Relaxed point defects in Ge4SiSe6 (Cc)

Each is one defect in a periodic cell, named by the atoms that it adds and removes. Nearby atoms may have rearranged, and its site needn't be the most stable one. Unless it was free, the lattice is the bulk crystal's, which may come from another functional.

One interstitial H atom (Ge24HSe36Si6, charge +1), loosely relaxed in r2SCAN+rVV10:
67
Lattice="7.4518 0 -10.8039 8.1087 10.3501 -0.0533 8.1087 -10.3501 -0.0533" pbc="T T T"
Se 17.114 -5.257 -10.756
Se 9.107 -1.811 -10.753
Se 17.104 1.675 -10.758
Se 12.445 -3.331 -10.598
Se 20.495 0.165 -10.58
Se 12.406 3.611 -10.569
Se 20.484 -3.2 -10.469
Se 12.369 -6.644 -10.408
Se 12.543 0.222 -10.441
Si 11.243 -1.577 -9.892
Si 19.228 1.888 -9.895
Si 11.13 5.321 -9.85
Ge 11.307 -4.81 -8.892
Ge 19.434 -1.409 -8.929
Ge 11.449 1.999 -8.945
Se 16.173 -2.176 -8.73
Se 7.82 1.099 -8.677
Se 16.176 4.772 -8.742
H 9.313 1.306 -8.613
Ge 16.049 -4.452 -7.78
Ge 16.069 2.501 -7.803
Se 10.921 -1.414 -7.664
Se 18.934 2.059 -7.658
Ge 7.851 -1.28 -7.569
Se 10.873 5.467 -7.609
Ge 13.332 -7.586 -7.407
Ge 13.454 -0.743 -7.404
Ge 13.41 6.078 -7.448
Se 13.259 -5.014 -7.107
Se 13.262 1.909 -7.142
Se 13.323 8.73 -7.122
Se 16.291 -0.119 -5.432
Se 8.22 3.308 -5.398
Ge 11.689 -3.908 -5.292
Se 16.476 -3.689 -5.31
Ge 11.706 2.992 -5.31
Se 16.454 3.216 -5.292
Ge 11.754 9.84 -5.295
Se 8.292 -3.58 -5.247
Se 8.368 -0.268 -5.229
Se 13.039 -1.64 -5.011
Se 4.916 1.798 -4.975
Se 13.05 5.275 -5.017
Si 15.284 -1.895 -4.514
Si 7.167 1.56 -4.49
Si 15.283 5.016 -4.484
Ge 15.613 1.518 -3.575
Ge 7.564 4.935 -3.523
Ge 7.587 -1.924 -3.412
Se 12.628 2.065 -3.166
Se 12.528 -4.763 -3.097
Se 4.542 -1.346 -3.074
Ge 9.883 -6.146 -2.366
Ge 9.91 0.86 -2.397
Ge 9.939 7.66 -2.447
Se 15.431 -2.216 -2.282
Se 7.288 1.323 -2.254
Se 7.276 -5.652 -2.203
Ge 12.57 4.405 -2.15
Ge 12.551 -2.426 -2.136
Ge 4.492 0.992 -2.09
Se 9.883 5.06 -2.054
Se 9.888 -8.803 -2.021
Se 9.912 -1.736 -1.986
Ge 8.264 -10.083 -0.467
Ge 8.274 -2.983 -0.234
Ge 8.267 3.926 -0.244

One interstitial H atom (Ge24HSe36Si6, charge -1), loosely relaxed in r2SCAN+rVV10:
67
Lattice="7.4518 0 -10.8039 8.1087 10.3501 -0.0533 8.1087 -10.3501 -0.0533" pbc="T T T"
Se 17.188 -5.293 -10.846
Ge 23.116 0.271 -10.786
Se 17.167 1.701 -10.812
Se 12.598 -3.354 -10.652
Se 20.365 0.09 -10.657
Se 12.471 3.573 -10.497
Se 12.482 -6.692 -10.366
Se 20.518 -3.249 -10.428
Se 12.633 0.231 -10.401
Si 11.347 -1.61 -9.954
Si 19.249 1.911 -9.881
Si 11.152 5.266 -9.847
H 14.783 9.174 -9.841
Ge 11.391 -4.751 -8.943
Ge 19.327 -1.488 -8.927
Ge 11.362 1.935 -8.936
Se 16.132 -2.233 -8.768
Se 16.201 4.731 -8.745
Se 7.617 1.234 -8.539
Ge 7.513 -1.148 -8.09
Ge 15.979 -4.477 -7.789
Ge 16.008 2.464 -7.816
Se 10.999 -1.499 -7.715
Se 18.98 1.988 -7.65
Se 10.842 5.441 -7.614
Ge 13.411 -7.602 -7.356
Ge 13.433 -0.764 -7.415
Ge 13.355 6.099 -7.392
Se 13.256 -4.899 -7.107
Se 13.218 1.897 -7.1
Se 13.145 8.729 -7.087
Se 16.393 3.226 -5.353
Se 8.159 3.316 -5.362
Ge 11.724 -3.888 -5.29
Se 16.424 -3.703 -5.322
Se 8.153 -3.555 -5.316
Se 16.352 -0.134 -5.344
Ge 11.689 2.934 -5.26
Se 8.328 -0.297 -5.246
Ge 11.654 9.939 -5.206
Se 13.045 -1.621 -4.971
Se 12.982 5.25 -4.972
Se 4.952 1.788 -4.927
Si 15.292 -1.891 -4.471
Si 15.239 5.016 -4.499
Si 7.217 1.501 -4.442
Ge 15.761 1.553 -3.471
Ge 7.567 4.955 -3.468
Ge 7.582 -1.896 -3.441
Se 12.685 -4.895 -3.176
Se 12.661 2.01 -3.142
Se 4.479 -1.284 -3.019
Ge 9.97 -6.023 -2.579
Ge 9.901 0.804 -2.476
Ge 10.008 7.728 -2.412
Se 10.025 -8.517 -2.263
Se 7.277 -5.694 -2.228
Se 15.422 -2.245 -2.247
Se 7.305 1.327 -2.198
Ge 12.642 -2.558 -2.146
Se 9.932 -1.777 -2.055
Ge 4.485 1.092 -2.068
Ge 12.637 4.346 -2.124
Se 9.955 5.092 -2.069
Ge 8.329 -3.051 -0.304
Ge 8.34 3.951 -0.283
Se 1.817 -1.722 -0.017

One interstitial H atom (Ge24HSe36Si6, atomic moments summing to 0.6 μB), loosely relaxed in r2SCAN+rVV10:
67
Lattice="7.4518 0 -10.8039 8.1087 10.3501 -0.0533 8.1087 -10.3501 -0.0533" pbc="T T T"
Se 12.165 3.662 -10.763
Ge 15.541 3.786 -10.836
Se 12.154 -3.257 -10.691
Se 20.395 0.199 -10.688
Se 16.92 -5.274 -10.6
Se 20.256 -3.118 -10.623
Se 8.789 -1.816 -10.568
Se 12.131 0.308 -10.614
Se 17.009 1.586 -10.567
Se 20.319 3.768 -10.617
Si 19.108 -4.982 -9.949
Si 10.97 -1.529 -9.902
Si 19.191 1.915 -9.896
Ge 19.375 -1.337 -8.954
Ge 11.276 -4.83 -8.9
Ge 11.342 2.108 -8.929
Se 16.168 -2.208 -8.597
Se 8.216 1.314 -8.593
Se 16.241 4.707 -8.63
Ge 16.058 -4.529 -7.653
Se 10.886 -1.367 -7.654
Ge 13.51 -0.788 -7.73
Se 19.128 2.08 -7.65
Ge 16.254 2.41 -7.673
Se 10.961 5.541 -7.651
Ge 13.5 6.178 -7.656
Ge 8.118 -0.968 -7.602
Ge 13.558 -7.644 -7.494
Se 13.521 1.801 -7.357
Se 13.376 -4.994 -7.237
Se 13.292 8.756 -7.173
Ge 11.874 -3.732 -5.452
Ge 11.908 2.968 -5.522
H 10.915 7.745 -5.468
Ge 11.48 9.19 -5.381
Se 8.498 -3.588 -5.306
Se 13.31 -1.469 -5.253
Se 16.779 -0.201 -5.335
Se 13.274 5.242 -5.266
Se 16.509 -3.799 -5.188
Se 16.722 3.205 -5.209
Se 8.61 3.303 -5.228
Se 8.577 -0.225 -5.148
Se 5.182 1.909 -5.074
Si 15.457 -1.878 -4.558
Si 7.349 -5.343 -4.513
Si 7.334 1.614 -4.48
Ge 7.596 -1.99 -3.552
Ge 15.796 1.424 -3.596
Ge 7.529 4.786 -3.47
Se 12.471 -4.606 -3.221
Se 12.475 2.22 -3.226
Se 4.228 -1.298 -3.069
Se 7.242 -5.565 -2.274
Ge 12.37 -2.32 -2.263
Se 15.331 -2.051 -2.32
Ge 4.262 1.075 -2.316
Ge 12.338 4.51 -2.279
Ge 9.796 -6.093 -2.217
Ge 9.812 0.721 -2.191
Se 7.28 1.299 -2.235
Ge 9.752 7.606 -2.197
Se 9.699 -8.729 -1.883
Se 9.643 -1.893 -1.824
Se 9.62 4.974 -1.804
Ge 8.12 -9.879 -0.061
Ge 8.047 -3.047 -0.058

Tl in place of one Ge atom (Ge23Se36Si6Tl, charge -1), loosely relaxed in r2SCAN+rVV10:
66
Lattice="7.4518 0 -10.8039 8.1087 10.3501 -0.0533 8.1087 -10.3501 -0.0533" pbc="T T T"
Se 20.269 0.234 -10.829
Se 12.284 -3.271 -10.668
Ge 15.394 3.799 -10.744
Se 16.769 -5.022 -10.649
Se 20.26 -3.093 -10.61
Se 12.133 0.354 -10.625
Se 16.915 1.646 -10.578
Se 20.306 3.802 -10.579
Se 8.904 -1.985 -10.446
Si 18.972 -4.87 -9.999
Si 19.121 1.956 -9.965
Si 11.119 -1.507 -9.914
Ge 11.313 -4.757 -8.881
Ge 19.474 -1.276 -8.947
Se 16.429 -2.038 -8.609
Se 7.8 1.03 -8.553
Se 16.206 4.649 -8.53
Tl 10.68 2.171 -8.429
Ge 16.206 -4.368 -7.703
Se 11.068 -1.249 -7.664
Se 19.173 2.046 -7.721
Se 10.942 5.486 -7.686
Ge 13.552 5.975 -7.712
Ge 13.579 -7.616 -7.626
Ge 8.034 -1.237 -7.554
Ge 13.605 -0.642 -7.632
Ge 16.153 2.339 -7.502
Se 13.392 -4.896 -7.259
Se 13.532 8.588 -7.307
Se 13.613 1.853 -7.03
Ge 11.834 -3.683 -5.541
Ge 11.922 9.776 -5.544
Ge 11.941 2.951 -5.379
Se 16.78 -0.177 -5.252
Se 8.458 3.276 -5.321
Se 13.313 5.196 -5.269
Se 16.751 -3.744 -5.194
Se 8.509 -3.634 -5.192
Se 13.395 -1.569 -5.214
Se 5.133 1.749 -5.23
Se 8.524 -0.305 -5.14
Se 16.787 3.19 -5.121
Si 15.567 -1.906 -4.512
Si 7.304 1.533 -4.512
Si 7.36 -5.39 -4.396
Ge 15.771 1.43 -3.531
Ge 7.546 4.873 -3.537
Ge 7.616 -2.031 -3.446
Se 12.373 -4.603 -3.284
Se 4.426 -1.414 -3.26
Se 12.522 2.183 -3.113
Ge 12.406 -2.332 -2.285
Se 15.422 -2.244 -2.284
Ge 4.271 0.855 -2.259
Se 7.173 1.37 -2.272
Ge 12.511 4.524 -2.267
Se 7.117 -5.595 -2.198
Ge 9.775 0.881 -2.227
Ge 9.824 7.446 -2.084
Ge 10.265 -6.307 -1.931
Se 9.772 -1.736 -1.861
Se 9.637 -8.963 -1.75
Se 9.526 4.882 -1.723
Se 4.233 3.736 -0.283
Ge 16.136 0.118 -0.166
Ge 8.112 -2.709 -0.064

Tl in place of one Ge atom (Ge23Se36Si6Tl, charge +1), relaxed in r2SCAN+rVV10:
66
Lattice="7.4518 0 -10.8039 8.1087 10.3501 -0.0533 8.1087 -10.3501 -0.0533" pbc="T T T"
Se 19.878 0.242 -10.866
Ge 15.879 -3.419 -10.823
Se 17.695 -5.542 -10.742
Se 12.397 -3.087 -10.686
Se 20.649 -2.97 -10.672
Se 8.934 -1.838 -10.589
Ge 15.586 3.939 -10.633
Se 12.02 0.613 -10.545
Se 16.696 1.656 -10.502
Se 20.155 3.81 -10.497
Si 11.758 5.323 -10.057
Si 11.132 -1.356 -9.959
Si 18.921 1.995 -9.835
Ge 19.39 -1.444 -8.979
Ge 11.407 -4.535 -8.88
Se 16.454 -2.262 -8.719
Se 7.617 1.055 -8.602
Se 16.153 4.648 -8.479
Tl 10.464 2.263 -8.324
Se 11.367 5.464 -7.836
Ge 16.143 -4.544 -7.747
Se 11.011 -1.172 -7.692
Ge 13.432 -7.657 -7.589
Ge 13.512 -0.545 -7.632
Se 19.033 2.006 -7.606
Ge 7.859 -1.199 -7.549
Ge 15.891 2.248 -7.471
Se 13.442 -4.87 -7.267
Ge 13.761 6.252 -7.314
Se 13.402 8.83 -7.104
Se 13.424 1.924 -6.924
Ge 11.852 -3.709 -5.576
Se 16.679 -0.169 -5.426
Ge 11.764 9.96 -5.403
Se 16.641 -3.792 -5.324
Ge 11.807 3.14 -5.288
Se 8.403 3.262 -5.327
Se 8.464 -3.686 -5.191
Se 13.292 -1.542 -5.246
Se 8.511 -0.323 -5.163
Se 16.604 3.168 -5.181
Se 5.099 1.821 -5.141
Se 13.205 5.348 -4.962
Si 15.488 -1.906 -4.679
Si 7.286 1.502 -4.494
Si 7.287 -5.39 -4.32
Ge 15.658 1.347 -3.625
Ge 7.407 4.889 -3.623
Ge 7.536 -2.045 -3.491
Se 12.495 -4.651 -3.335
Se 4.192 -1.269 -3.069
Se 12.295 2.265 -3.016
Se 15.447 -2.157 -2.439
Ge 9.878 -6.319 -2.349
Ge 12.44 -2.395 -2.34
Se 7.194 1.258 -2.269
Ge 4.227 1.051 -2.18
Ge 9.861 7.612 -2.188
Se 7.33 -5.713 -2.101
Ge 9.778 0.685 -2.05
Ge 12.184 4.524 -2.089
Se 9.552 -8.877 -1.847
Se 9.611 -1.991 -1.811
Se 9.407 4.976 -1.637
Se 5.692 3.781 -0.285
Ge 16.052 0.207 -0.249
